Relaxed structures: Pm-3m Ni3Si(100) on Fd-3m LuRh2(100)

5 cells of Ni3Si(100) on 2 of LuRh2(100), with [02-1] along [001]; the film is strained by −4.4% and −4.4% in the plane and +4.1% along its normal. The learned potential PET-MAD placed the film on the substrate, for up to three pairs of terminations. DFT then relaxed up to 6 Å on each side of the interface, with the rest of the substrate held and the rest of the film rigid, and the same atoms of each slab alone.

The interface (14 Lu, 60 Ni, 28 Rh and 20 Si atoms), relaxed in r2SCAN+rVV10:
122
Lattice="5.2251 5.2251 0 -5.2251 5.2251 0 0 0 40.32" pbc="T T F"
Lu -0.008 2.607 7.063
Lu -0.008 7.832 7.063
Rh -2.608 3.988 7.797
Rh 2.617 3.988 7.797
Rh -2.614 6.456 7.8
Rh 2.611 6.456 7.8
Lu -0.008 5.219 8.858
Lu 5.218 5.219 8.858
Rh -1.326 2.612 9.598
Rh 1.307 2.612 9.584
Rh -1.326 7.837 9.598
Rh 1.307 7.837 9.584
Lu -2.617 5.226 10.581
Lu 2.608 5.226 10.581
Rh 0 1.308 11.468
Rh 0 3.909 11.472
Rh 0 6.533 11.468
Rh 0 9.134 11.472
Lu -2.613 2.613 12.405
Lu 2.613 2.613 12.405
Rh -3.919 5.225 13.328
Rh -1.306 5.225 13.328
Rh 1.306 5.225 13.328
Rh 3.919 5.225 13.328
Lu 0 2.611 14.282
Lu 0 7.836 14.28
Rh 2.573 3.925 15.146
Rh -2.672 3.927 15.163
Rh -2.549 6.517 15.169
Rh 2.656 6.519 15.15
Lu 0.004 0.007 16.126
Lu 0.001 5.215 16.125
Rh 1.319 2.52 16.953
Rh -1.319 2.705 16.958
Rh 1.306 7.714 16.964
Rh -1.306 7.962 16.969
Lu -2.608 5.229 18.209
Lu 2.616 5.226 18.198
Rh -0.197 1.284 18.733
Rh 0.204 3.942 18.732
Rh -0.226 6.506 18.758
Rh 0.238 9.171 18.758
Ni -3.147 3.64 20.606
Ni 2.093 3.634 20.619
Ni -1.083 4.715 20.647
Ni -4.128 5.738 20.645
Ni -2.063 6.813 20.606
Ni 3.146 6.82 20.619
Ni 4.168 4.745 20.667
Ni 1.072 5.708 20.667
Ni 0.008 2.614 20.813
Ni 0.008 7.839 20.818
Si -2.605 5.227 22.43
Si 1.586 7.31 22.436
Si -1.571 8.368 22.436
Si -0.527 1.051 22.455
Ni 1.617 2.06 22.474
Ni -1.601 3.168 22.474
Si 0.542 4.177 22.455
Ni 2.62 5.227 22.453
Ni -0.528 6.235 22.494
Ni 0.544 9.444 22.494
Ni 0.008 2.614 24.25
Ni 0.008 7.839 24.247
Ni -3.131 3.657 24.283
Ni 2.098 3.658 24.262
Ni -1.041 4.701 24.285
Ni 4.186 4.706 24.268
Ni 1.056 5.747 24.268
Ni -4.168 5.752 24.285
Ni -2.078 6.797 24.283
Ni 3.143 6.795 24.262
Si -0.514 1.047 26.076
Ni 1.576 2.092 26.076
Ni -1.559 3.137 26.076
Si 0.531 4.182 26.076
Si -2.604 5.227 26.076
Ni 2.621 5.227 26.076
Ni -0.514 6.272 26.076
Si 1.576 7.317 26.076
Si -1.559 8.362 26.076
Ni 0.531 9.407 26.076
Ni 0.008 2.614 27.876
Ni -3.127 3.659 27.876
Ni 2.098 3.659 27.876
Ni -1.037 4.704 27.876
Ni 4.188 4.704 27.876
Ni -4.172 5.749 27.876
Ni 1.053 5.749 27.876
Ni -2.082 6.794 27.876
Ni 3.143 6.794 27.876
Ni 0.008 7.839 27.876
Si -0.512 1.048 29.663
Ni 1.576 2.092 29.667
Ni -1.559 3.137 29.667
Si 0.532 4.183 29.663
Si -2.603 5.228 29.663
Ni 2.621 5.228 29.667
Ni -0.514 6.272 29.667
Si 1.578 7.318 29.663
Si -1.558 8.363 29.663
Ni 0.531 9.408 29.667
Ni 0.007 2.616 31.469
Ni -3.128 3.661 31.469
Ni 2.097 3.661 31.468
Ni -1.038 4.706 31.468
Ni 4.187 4.706 31.469
Ni -4.173 5.751 31.468
Ni 1.052 5.751 31.469
Ni -2.083 6.796 31.469
Ni 3.142 6.796 31.468
Ni 0.007 7.841 31.468
Si -0.514 1.049 33.166
Si 0.531 4.184 33.166
Si -2.604 5.229 33.166
Si 1.576 7.319 33.166
Si -1.559 8.364 33.166
Ni 1.575 2.093 33.314
Ni -1.56 3.138 33.314
Ni 2.62 5.228 33.314
Ni -0.515 6.273 33.314
Ni 0.53 9.409 33.314

The slab of Fd-3m LuRh2(100) alone (14 Lu and 28 Rh atoms), relaxed in r2SCAN+rVV10:
42
Lattice="5.2251 5.2251 0 -5.2251 5.2251 0 0 0 25.6" pbc="T T F"
Lu -0.008 2.607 6.963
Lu -0.008 7.832 6.963
Rh -2.608 3.988 7.697
Rh 2.617 3.988 7.697
Rh -2.614 6.456 7.699
Rh 2.611 6.456 7.699
Lu -0.008 5.219 8.757
Lu 5.218 5.219 8.757
Rh -1.326 2.612 9.498
Rh 1.307 2.612 9.484
Rh -1.326 7.837 9.498
Rh 1.307 7.837 9.484
Lu -2.617 5.226 10.481
Lu 2.608 5.226 10.481
Rh 0 1.308 11.368
Rh 0 3.909 11.371
Rh 0 6.533 11.368
Rh 0 9.134 11.371
Lu -2.613 2.613 12.304
Lu 2.613 2.613 12.304
Rh -3.919 5.225 13.228
Rh -1.306 5.225 13.228
Rh 1.306 5.225 13.228
Rh 3.919 5.225 13.228
Lu 0.001 2.611 14.197
Lu 0.001 7.837 14.197
Rh -2.612 3.955 15.092
Rh 2.613 3.955 15.092
Rh -2.612 6.492 15.094
Rh 2.613 6.492 15.094
Lu -5.225 5.224 16.062
Lu 0.001 5.224 16.062
Rh -1.314 2.612 16.864
Rh 1.315 2.612 16.864
Rh -1.314 7.837 16.864
Rh 1.315 7.837 16.864
Lu -2.612 5.224 17.939
Lu 2.613 5.224 17.939
Rh 0.001 1.256 18.601
Rh 0.001 3.966 18.603
Rh 0.001 6.482 18.601
Rh 0.001 9.191 18.603

The strained slab of Pm-3m Ni3Si(100) alone (60 Ni and 20 Si atoms), relaxed in r2SCAN+rVV10:
80
Lattice="5.2251 5.2251 0 -5.2251 5.2251 0 0 0 25.6" pbc="T T F"
Ni 0.013 2.614 6.468
Ni -3.122 3.659 6.468
Ni 2.103 3.659 6.468
Ni -1.032 4.704 6.468
Ni 4.193 4.704 6.468
Ni -4.167 5.749 6.468
Ni 1.058 5.749 6.468
Ni -2.077 6.794 6.468
Ni 3.148 6.794 6.468
Ni 0.013 7.839 6.468
Si -0.509 1.046 8.194
Ni 1.581 2.091 8.228
Ni -1.554 3.136 8.228
Si 0.536 4.181 8.194
Si -2.599 5.226 8.194
Ni 2.626 5.226 8.228
Ni -0.509 6.271 8.228
Si 1.581 7.316 8.194
Si -1.554 8.361 8.194
Ni 0.536 9.406 8.228
Ni 0.013 2.614 10.027
Ni -3.122 3.659 10.027
Ni 2.103 3.659 10.027
Ni -1.032 4.704 10.027
Ni 4.193 4.704 10.027
Ni -4.167 5.749 10.027
Ni 1.058 5.749 10.027
Ni -2.077 6.794 10.027
Ni 3.148 6.794 10.027
Ni 0.013 7.839 10.027
Si -0.509 1.046 11.834
Ni 1.581 2.091 11.834
Ni -1.554 3.136 11.834
Si 0.536 4.181 11.834
Si -2.599 5.226 11.834
Ni 2.626 5.226 11.834
Ni -0.509 6.271 11.834
Si 1.581 7.316 11.834
Si -1.554 8.361 11.834
Ni 0.536 9.406 11.834
Ni 0.013 2.614 13.635
Ni -3.122 3.659 13.635
Ni 2.103 3.659 13.635
Ni -1.032 4.704 13.635
Ni 4.193 4.704 13.635
Ni -4.167 5.749 13.635
Ni 1.058 5.749 13.635
Ni -2.077 6.794 13.635
Ni 3.148 6.794 13.635
Ni 0.013 7.839 13.635
Si -0.507 1.047 15.422
Ni 1.581 2.092 15.425
Ni -1.554 3.137 15.425
Si 0.538 4.182 15.422
Si -2.598 5.227 15.422
Ni 2.626 5.227 15.425
Ni -0.509 6.272 15.425
Si 1.583 7.317 15.422
Si -1.552 8.362 15.422
Ni 0.536 9.407 15.425
Ni 0.012 2.615 17.227
Ni -3.123 3.66 17.227
Ni 2.102 3.66 17.227
Ni -1.033 4.705 17.227
Ni 4.192 4.705 17.227
Ni -4.168 5.75 17.227
Ni 1.057 5.75 17.227
Ni -2.078 6.795 17.227
Ni 3.147 6.795 17.227
Ni 0.012 7.84 17.227
Si -0.509 1.048 18.924
Si 0.537 4.183 18.924
Si -2.599 5.228 18.924
Si 1.582 7.318 18.924
Si -1.554 8.363 18.924
Ni 1.58 2.093 19.073
Ni -1.555 3.138 19.073
Ni 2.625 5.228 19.073
Ni -0.51 6.273 19.073
Ni 0.535 9.408 19.073

The interface (14 Lu, 60 Ni, 28 Rh and 20 Si atoms), relaxed in r2SCAN+rVV10:
122
Lattice="5.2251 5.2251 0 -5.2251 5.2251 0 0 0 40.32" pbc="T T F"
Lu -0.008 2.607 7.108
Lu -0.008 7.832 7.108
Rh -2.608 3.988 7.841
Rh 2.617 3.988 7.841
Rh -2.614 6.456 7.844
Rh 2.611 6.456 7.844
Lu -0.008 5.219 8.902
Lu 5.218 5.219 8.902
Rh -1.326 2.612 9.643
Rh 1.307 2.612 9.629
Rh -1.326 7.837 9.643
Rh 1.307 7.837 9.629
Lu -2.617 5.226 10.626
Lu 2.608 5.226 10.626
Rh 0 1.308 11.513
Rh 0 3.909 11.516
Rh 0 6.533 11.513
Rh 0 9.134 11.516
Lu -2.613 2.613 12.449
Lu 2.613 2.613 12.449
Rh -3.919 5.225 13.373
Rh -1.306 5.225 13.373
Rh 1.306 5.225 13.373
Rh 3.919 5.225 13.373
Lu 0.001 2.611 14.303
Lu 0.001 7.837 14.318
Rh -2.674 3.933 15.213
Rh 2.577 3.927 15.208
Rh -2.549 6.517 15.214
Rh 2.65 6.523 15.207
Lu -0.003 0.016 16.142
Lu 0.005 5.208 16.14
Rh 1.291 2.513 16.983
Rh -1.29 2.712 16.983
Rh 1.298 7.736 16.991
Rh -1.297 7.939 16.994
Lu -2.611 5.227 18.154
Lu 2.611 5.223 18.169
Rh -0.177 6.498 18.821
Rh 0.189 9.175 18.824
Rh -0.223 1.315 18.87
Rh 0.221 3.906 18.872
Ni 2.205 3.685 20.658
Ni -1.26 4.764 20.691
Ni -3.973 5.681 20.692
Ni 3.018 6.76 20.657
Si -0.003 2.61 20.831
Si -3.198 3.591 20.803
Si 4.257 4.793 20.756
Si 0.963 5.654 20.758
Si -2.039 6.851 20.813
Ni -0.012 7.836 20.858
Ni -0.519 1.039 22.498
Ni 1.562 2.093 22.505
Ni -1.571 3.127 22.503
Ni 0.511 4.181 22.497
Ni 2.609 5.223 22.544
Ni -2.617 5.222 22.629
Ni -0.531 6.257 22.58
Ni 1.567 7.301 22.579
Ni -1.577 8.369 22.587
Ni 0.523 9.412 22.579
Ni 2.065 3.652 24.349
Ni 3.15 6.794 24.347
Si -0.005 2.61 24.369
Si -3.135 3.655 24.382
Ni -1.028 4.681 24.362
Si 4.166 4.7 24.378
Si 1.051 5.744 24.378
Ni -4.205 5.763 24.362
Si -2.099 6.79 24.382
Ni -0.003 7.835 24.369
Ni -0.527 1.042 26.168
Ni 1.563 2.087 26.168
Ni -1.572 3.132 26.168
Ni 0.518 4.177 26.168
Ni -2.617 5.222 26.168
Ni 2.608 5.222 26.168
Ni -0.527 6.267 26.168
Ni 1.563 7.312 26.168
Ni -1.572 8.357 26.168
Ni 0.518 9.402 26.168
Si -0.004 2.61 27.969
Si -3.139 3.655 27.969
Ni 2.086 3.655 27.969
Ni -1.049 4.7 27.969
Si 4.176 4.7 27.969
Ni -4.184 5.745 27.969
Si 1.041 5.745 27.969
Si -2.094 6.79 27.969
Ni 3.131 6.79 27.969
Ni -0.004 7.835 27.969
Ni -0.528 1.043 29.755
Ni 1.562 2.088 29.756
Ni -1.573 3.133 29.756
Ni 0.517 4.178 29.755
Ni -2.618 5.223 29.755
Ni 2.607 5.223 29.756
Ni -0.528 6.268 29.756
Ni 1.562 7.313 29.755
Ni -1.573 8.358 29.755
Ni 0.517 9.403 29.756
Ni 2.084 3.656 31.535
Ni -1.051 4.702 31.535
Ni -4.186 5.747 31.535
Ni 3.129 6.791 31.535
Ni -0.006 7.837 31.535
Si -0.004 2.612 31.574
Si -3.139 3.657 31.574
Si 4.176 4.702 31.574
Si 1.041 5.747 31.574
Si -2.094 6.792 31.574
Ni -0.53 1.045 33.276
Ni 1.562 2.09 33.276
Ni -1.573 3.135 33.276
Ni 0.515 4.18 33.276
Ni -2.62 5.225 33.276
Ni 2.607 5.225 33.276
Ni -0.529 6.27 33.276
Ni 1.56 7.315 33.276
Ni -1.575 8.36 33.276
Ni 0.516 9.405 33.276

The strained slab of Pm-3m Ni3Si(100) alone (60 Ni and 20 Si atoms), relaxed in r2SCAN+rVV10:
80
Lattice="5.2251 5.2251 0 -5.2251 5.2251 0 0 0 25.6" pbc="T T F"
Ni 2.088 3.654 6.472
Ni -1.048 4.699 6.472
Ni -4.183 5.744 6.472
Ni 3.133 6.789 6.472
Ni -0.002 7.834 6.472
Si -0.002 2.608 6.664
Si -3.138 3.654 6.664
Si 4.178 4.699 6.664
Si 1.043 5.744 6.664
Si -2.092 6.789 6.664
Ni -0.525 1.041 8.341
Ni 1.565 2.086 8.341
Ni -1.57 3.131 8.341
Ni 0.52 4.176 8.341
Ni -2.615 5.221 8.341
Ni 2.61 5.221 8.341
Ni -0.525 6.266 8.341
Ni 1.565 7.311 8.341
Ni -1.57 8.356 8.341
Ni 0.52 9.401 8.341
Ni 2.087 3.653 10.143
Ni -1.048 4.698 10.143
Ni -4.183 5.744 10.143
Ni 3.133 6.788 10.143
Ni -0.002 7.833 10.143
Si -0.002 2.608 10.192
Si -3.138 3.653 10.192
Si 4.178 4.699 10.192
Si 1.042 5.744 10.192
Si -2.093 6.788 10.192
Ni -0.525 1.041 11.966
Ni 1.565 2.086 11.966
Ni -1.57 3.131 11.966
Ni 0.52 4.176 11.966
Ni -2.615 5.221 11.966
Ni 2.61 5.221 11.966
Ni -0.525 6.266 11.966
Ni 1.565 7.311 11.966
Ni -1.57 8.356 11.966
Ni 0.52 9.401 11.966
Si -0.002 2.608 13.766
Si -3.138 3.653 13.766
Ni 2.088 3.653 13.766
Ni -1.048 4.698 13.766
Si 4.178 4.698 13.766
Ni -4.183 5.743 13.766
Si 1.042 5.743 13.766
Si -2.093 6.788 13.766
Ni 3.133 6.788 13.766
Ni -0.002 7.833 13.766
Ni -0.526 1.042 15.552
Ni 1.564 2.087 15.553
Ni -1.571 3.132 15.553
Ni 0.519 4.177 15.552
Ni -2.616 5.222 15.552
Ni 2.609 5.222 15.553
Ni -0.526 6.267 15.553
Ni 1.564 7.312 15.552
Ni -1.571 8.357 15.552
Ni 0.519 9.402 15.553
Ni 2.086 3.655 17.332
Ni -1.049 4.7 17.332
Ni -4.184 5.745 17.332
Ni 3.131 6.79 17.332
Ni -0.004 7.835 17.332
Si -0.002 2.611 17.371
Si -3.137 3.656 17.371
Si 4.178 4.701 17.371
Si 1.043 5.746 17.371
Si -2.092 6.791 17.371
Ni -0.528 1.044 19.073
Ni 1.563 2.089 19.073
Ni -1.572 3.134 19.073
Ni 0.517 4.179 19.073
Ni -2.618 5.224 19.073
Ni 2.608 5.224 19.073
Ni -0.527 6.269 19.073
Ni 1.562 7.314 19.073
Ni -1.573 8.359 19.073
Ni 0.518 9.404 19.073

The interface (14 Lu, 60 Ni, 28 Rh and 20 Si atoms), relaxed in r2SCAN+rVV10:
122
Lattice="5.2251 5.2251 0 -5.2251 5.2251 0 0 0 40.32" pbc="T T F"
Rh -2.615 3.957 7.213
Rh 2.61 3.957 7.213
Rh -2.614 6.486 7.215
Rh 2.611 6.486 7.215
Lu -0.006 5.226 7.9
Lu 5.219 5.226 7.9
Rh -1.305 2.615 8.959
Rh 1.297 2.613 8.955
Rh -1.305 7.84 8.959
Rh 1.297 7.838 8.955
Lu -2.616 5.223 9.791
Lu 2.609 5.223 9.791
Rh -0.003 1.287 10.765
Rh -0.001 3.939 10.764
Rh -0.003 6.512 10.765
Rh -0.001 9.164 10.764
Lu -2.613 7.835 11.666
Lu 2.612 7.835 11.666
Rh -3.919 5.225 12.623
Rh -1.306 5.225 12.623
Rh 1.306 5.225 12.623
Rh 3.919 5.225 12.623
Lu 0 2.613 13.547
Lu 0 7.838 13.547
Rh -2.622 3.911 14.419
Rh -2.564 6.535 14.441
Rh 2.6 3.917 14.469
Rh 2.626 6.529 14.484
Lu 0.04 5.212 15.366
Lu 5.187 5.208 15.353
Rh 1.325 2.527 16.297
Rh -1.244 2.668 16.264
Rh 1.304 7.85 16.284
Rh -1.254 7.863 16.301
Lu -2.647 5.152 17.052
Lu 2.638 5.092 17.208
Rh -0.081 1.159 18.045
Rh 0.028 6.35 18.087
Rh 0.235 3.782 18.292
Rh 0.052 9.101 18.432
Lu 2.566 7.76 18.694
Lu -2.396 7.654 18.796
Ni -1.568 5.003 19.474
Ni 0.169 0.687 20.424
Ni 0.655 5.28 20.357
Ni -0.8 3 20.529
Ni 3.582 4.392 20.489
Ni -0.197 7.531 20.503
Ni -3.507 3.951 20.646
Ni 1.482 3.182 20.738
Ni 2.594 6.578 20.836
Ni -2.758 6.242 20.896
Ni -0.909 5.912 22.314
Si -2.036 8.018 22.266
Ni 2.037 4.881 22.414
Si 4.109 6.01 22.444
Si 1.052 7.09 22.44
Ni -0.031 9.201 22.355
Ni 0.914 1.757 22.51
Ni -2.095 2.946 22.483
Si 0.011 3.866 22.539
Si -3.157 4.954 22.673
Ni 3.627 4.406 24.212
Ni -2.608 6.546 24.219
Ni 2.594 6.497 24.225
Ni -0.548 7.559 24.178
Ni -0.564 2.337 24.291
Ni 1.548 3.366 24.259
Ni -1.576 4.45 24.276
Ni -4.738 5.459 24.295
Ni 0.516 5.475 24.254
Ni 1.532 8.581 24.265
Ni 1.024 1.809 26.06
Ni -2.111 2.854 26.06
Si -0.021 3.899 26.06
Si -3.156 4.944 26.06
Ni 2.069 4.944 26.06
Ni -1.066 5.989 26.06
Si 4.159 5.989 26.06
Si 1.024 7.035 26.06
Si -2.111 8.079 26.06
Ni -0.021 9.125 26.06
Ni -0.544 2.332 27.86
Ni 1.546 3.377 27.86
Ni -1.589 4.422 27.86
Ni 3.636 4.422 27.86
Ni -4.724 5.467 27.86
Ni 0.501 5.467 27.86
Ni -2.634 6.512 27.86
Ni 2.592 6.512 27.86
Ni -0.544 7.557 27.86
Ni 1.547 8.602 27.86
Si -0.019 3.901 29.648
Si -3.154 4.946 29.648
Si 4.161 5.991 29.648
Si 1.026 7.036 29.648
Si -2.109 8.081 29.648
Ni 1.024 1.81 29.651
Ni -2.111 2.855 29.651
Ni 2.069 4.945 29.651
Ni -1.066 5.99 29.651
Ni -0.021 9.125 29.651
Ni -0.544 2.333 31.453
Ni 1.545 3.379 31.453
Ni -1.59 4.424 31.453
Ni 3.636 4.423 31.453
Ni -4.725 5.469 31.453
Ni 0.5 5.468 31.453
Ni -2.635 6.513 31.453
Ni 2.59 6.514 31.453
Ni -0.545 7.559 31.453
Ni 1.545 8.604 31.453
Si -0.02 3.902 33.151
Si -3.155 4.947 33.151
Si 4.16 5.992 33.151
Si 1.025 7.037 33.151
Si -2.111 8.082 33.151
Ni 1.023 1.811 33.299
Ni -2.112 2.856 33.299
Ni 2.068 4.946 33.299
Ni -1.067 5.991 33.299
Ni -0.022 9.126 33.299

The slab of Fd-3m LuRh2(100) alone (14 Lu and 28 Rh atoms), relaxed in r2SCAN+rVV10:
42
Lattice="5.2251 5.2251 0 -5.2251 5.2251 0 0 0 25.6" pbc="T T F"
Rh -2.615 3.957 6.966
Rh 2.61 3.957 6.966
Rh -2.614 6.486 6.967
Rh 2.611 6.486 6.967
Lu -0.006 5.226 7.652
Lu 5.219 5.226 7.652
Rh -1.305 2.615 8.711
Rh 1.297 2.613 8.707
Rh -1.305 7.84 8.711
Rh 1.297 7.838 8.707
Lu -2.616 5.223 9.543
Lu 2.609 5.223 9.543
Rh -0.003 1.287 10.517
Rh -0.001 3.939 10.516
Rh -0.003 6.512 10.517
Rh -0.001 9.164 10.516
Lu -2.613 7.835 11.418
Lu 2.612 7.835 11.418
Rh -3.919 5.225 12.375
Rh -1.306 5.225 12.375
Rh 1.306 5.225 12.375
Rh 3.919 5.225 12.375
Lu 0 2.613 13.299
Lu 0 7.838 13.299
Rh -2.613 3.92 14.214
Rh 2.612 3.92 14.214
Rh -2.613 6.531 14.215
Rh 2.612 6.531 14.215
Lu 0 0 15.104
Lu 0 5.225 15.104
Rh -1.306 2.612 16.092
Rh 1.308 2.613 16.095
Rh -1.306 7.837 16.092
Rh 1.308 7.838 16.095
Lu -2.613 5.224 16.806
Lu 2.612 5.224 16.806
Rh 0.001 1.225 17.87
Rh -0.001 3.993 17.876
Rh 0.001 6.45 17.87
Rh -0.001 9.218 17.876
Lu -2.607 2.611 18.609
Lu -2.607 7.836 18.609
